Relaxed structures from a DFT study of the reaction NH3* → NH2* + H* on Ru(0001) precovered with 1.3 chd per nm²

They can include metastable forms and reference structures, such as a clean host or a free molecule. Learned potentials proposed many of the starting structures, and made any amorphous part.

A slab (C12H16Ru100), relaxed in rev-vdW-DF2 with the first 50 atoms held:
128
Lattice="13.5531 0 0 -6.7765 11.7373 0 0 0 25" pbc="T T F"
Ru 0 1.565 6
Ru 2.711 1.565 6
Ru 5.421 1.565 6
Ru 8.132 1.565 6
Ru 10.842 1.565 6
Ru -1.355 3.912 6
Ru 1.355 3.912 6
Ru 4.066 3.912 6
Ru 6.777 3.912 6
Ru 9.487 3.912 6
Ru -2.711 6.26 6
Ru 0 6.26 6
Ru 2.711 6.26 6
Ru 5.421 6.26 6
Ru 8.132 6.26 6
Ru -4.066 8.607 6
Ru -1.355 8.607 6
Ru 1.355 8.607 6
Ru 4.066 8.607 6
Ru 6.776 8.607 6
Ru -5.421 10.955 6
Ru -2.711 10.955 6
Ru 0 10.955 6
Ru 2.711 10.955 6
Ru 5.421 10.955 6
Ru 1.355 0.782 8.138
Ru 4.066 0.782 8.138
Ru 6.777 0.782 8.138
Ru 9.487 0.782 8.138
Ru 12.198 0.782 8.138
Ru 0 3.13 8.138
Ru 2.711 3.13 8.138
Ru 5.421 3.13 8.138
Ru 8.132 3.13 8.138
Ru 10.843 3.13 8.138
Ru -1.355 5.477 8.138
Ru 1.355 5.477 8.138
Ru 4.066 5.477 8.138
Ru 6.777 5.477 8.138
Ru 9.487 5.477 8.138
Ru -2.711 7.825 8.138
Ru 0 7.825 8.138
Ru 2.711 7.825 8.138
Ru 5.421 7.825 8.138
Ru 8.132 7.825 8.138
Ru -4.066 10.172 8.138
Ru -1.355 10.172 8.138
Ru 1.355 10.172 8.138
Ru 4.066 10.172 8.138
Ru 6.777 10.172 8.138
Ru -0.006 1.565 10.248
Ru 2.713 1.557 10.262
Ru 5.423 1.569 10.271
Ru 8.133 1.567 10.275
Ru 10.842 1.567 10.278
Ru -1.365 3.915 10.279
Ru 1.373 3.908 10.278
Ru 4.061 3.91 10.274
Ru 6.779 3.917 10.272
Ru 9.49 3.917 10.28
Ru -2.702 6.267 10.263
Ru 0 6.257 10.26
Ru 2.708 6.264 10.259
Ru 5.422 6.262 10.276
Ru 8.137 6.266 10.26
Ru -4.064 8.611 10.281
Ru -1.354 8.6 10.284
Ru 1.348 8.608 10.283
Ru 4.064 8.606 10.278
Ru 6.769 8.608 10.276
Ru -5.425 10.965 10.287
Ru -2.717 10.964 10.275
Ru 0.007 10.956 10.278
Ru 2.704 10.953 10.28
Ru 5.42 10.96 10.266
Ru 6.796 0.809 12.332
Ru 9.488 0.786 12.342
Ru 12.171 0.768 12.325
Ru -0.026 3.137 12.325
Ru 8.141 3.131 12.34
Ru 10.817 3.14 12.334
Ru 5.477 3.162 12.322
Ru -1.348 5.468 12.345
Ru 1.403 5.481 12.313
Ru 4.083 5.502 12.331
Ru 6.786 5.482 12.336
Ru 9.469 5.466 12.326
Ru 2.734 7.822 12.335
Ru 5.418 7.824 12.344
Ru 8.092 7.822 12.329
Ru 6.76 10.144 12.33
Ru -4.109 10.151 12.317
Ru -1.338 10.211 12.336
Ru 1.385 10.194 12.34
Ru 4.065 10.17 12.337
Ru 4.113 0.802 12.35
Ru 2.758 3.146 12.436
Ru 0.032 7.811 12.425
Ru 1.318 0.758 12.457
Ru -2.74 7.883 12.463
H -0.272 3.286 14.204
H -1.34 10.51 14.211
C 3.085 1.799 14.342
C -1.104 6.846 14.366
C 2.023 0.808 14.508
H 4.131 1.443 14.492
H -0.937 5.752 14.499
C -2.467 7.315 14.538
C 0.66 1.236 14.563
C 2.817 3.193 14.61
C 0.01 7.735 14.598
C -2.721 8.723 14.561
H -0.064 0.493 14.909
H 3.68 3.798 14.908
H -3.229 6.599 14.861
H 0.949 7.249 14.891
H -3.721 9.017 14.896
H -4.478 11.549 14.867
C 0.343 2.667 14.954
C -1.603 9.672 14.956
H 1.323 4.565 15.348
H 0.531 9.698 15.34
C 1.556 3.488 15.395
C -0.308 8.985 15.392
H -0.412 2.641 15.762
H -1.975 10.323 15.77
H 1.76 3.256 16.46
H -0.415 8.692 16.457
